Monoclinic Sr2ZnO2I2 from first principles

The starting structure is a guess, made by putting other elements into another crystal's structure, and relaxing or resizing it with learned potentials.

r2SCAN: meta-GGA DFT (our DFT code), gave the structure
HSE06: hybrid DFT (our DFT code), at the r2SCAN geometry
PBEsol: plane-wave DFT (our DFT code), relaxed for itself
MACE-MPA-0: machine-learned potential, relaxed for itself

Computing times, on virtual CPUs of a shared AMD EPYC server
Method | k-points | One run
r2SCAN (our DFT code) | 7×7×4 | 86 s on 1 CPU
PBEsol (our DFT code) | 7×7×4 | 48 s on 1 CPU
r2SCAN+D3(BJ)-ATM (our DFT code) | 7×7×4 | 38 s on 1 CPU
DD-r2SCANH (VASP) | 4×4×2 | not given
HSE06 (our DFT code) | 4×4×2 | 62 s on 1 CPU
HSE06+BSE (VASP) | 6×6×3 | not given
MACE-MPA-0 | n/a | under 1 s on 1 CPU
One run is the wall time to compute the 7-atom cell from scratch, at fixed geometry with those k-points, plus any analysis of its bands, orbitals and charges, which differs between methods. One run of DD-r2SCANH (VASP) leaves out the run for its permittivity. The time of a method with +BSE in its name includes its semilocal bands and screening, but not the run whose gap it borrows.

Spin-orbit coupling is left out of the properties listed below, though the crystal holds I. The formation energy's elemental references include the I2 molecule.

The crystal is monoclinic, C2/m (No. 12), with a = 11.710 Å, b = 4.189 Å, c = 8.477 Å, β = 122.4°. Its sites are O 4i (0.1735, 0, 0.060); Zn 2a (0, 0, 0); Sr 4i (0.2048, 0, 0.794); I 4i (0.5717, 0, 0.346). Zn has 4 I at 3.33 and 2 O at 1.81 Å.

Band gap (eV): r2SCAN gives 3.91, HSE06 gives 4.37, PBEsol gives 3.25
Formation energy (eV/atom): r2SCAN gives −2.258, PBEsol gives −2.099, MACE-MPA-0 gives −2.110
Volume per atom (Å³): r2SCAN gives 25.08, PBEsol gives 23.94, MACE-MPA-0 gives 25.31
Mean static permittivity: r2SCAN gives 11.3, PBEsol gives 12.1
Bulk modulus (GPa): PBEsol gives 36, MACE-MPA-0 gives 40
Harmonic-mean electron mass (m_e): r2SCAN gives 0.346, PBEsol gives 0.310

In r2SCAN the gap is indirect; the valence edge is mainly I p. HLE16 in the program VASP disagrees on the harmonic-mean electron mass, giving 0.470 m_e. Excitons were added by the Bethe-Salpeter equation (HSE06+BSE, in VASP), on PBEsol bands moved rigidly to the gap of HSE06. The equation's k-mesh and limited bands can put its refractive index 5% off, or 10% near the absorption edge. HSE06's gap is often 1 to 3 eV too narrow in a wide-gap crystal, and about 1 eV in a thin film, which puts the excitons too low by as much, and an index up to 15% too high. In HSE06+BSE, the mean refractive index at 589 nm is 2.25.

At 0 K, r2SCAN finds no imaginary vibration at the zone centre.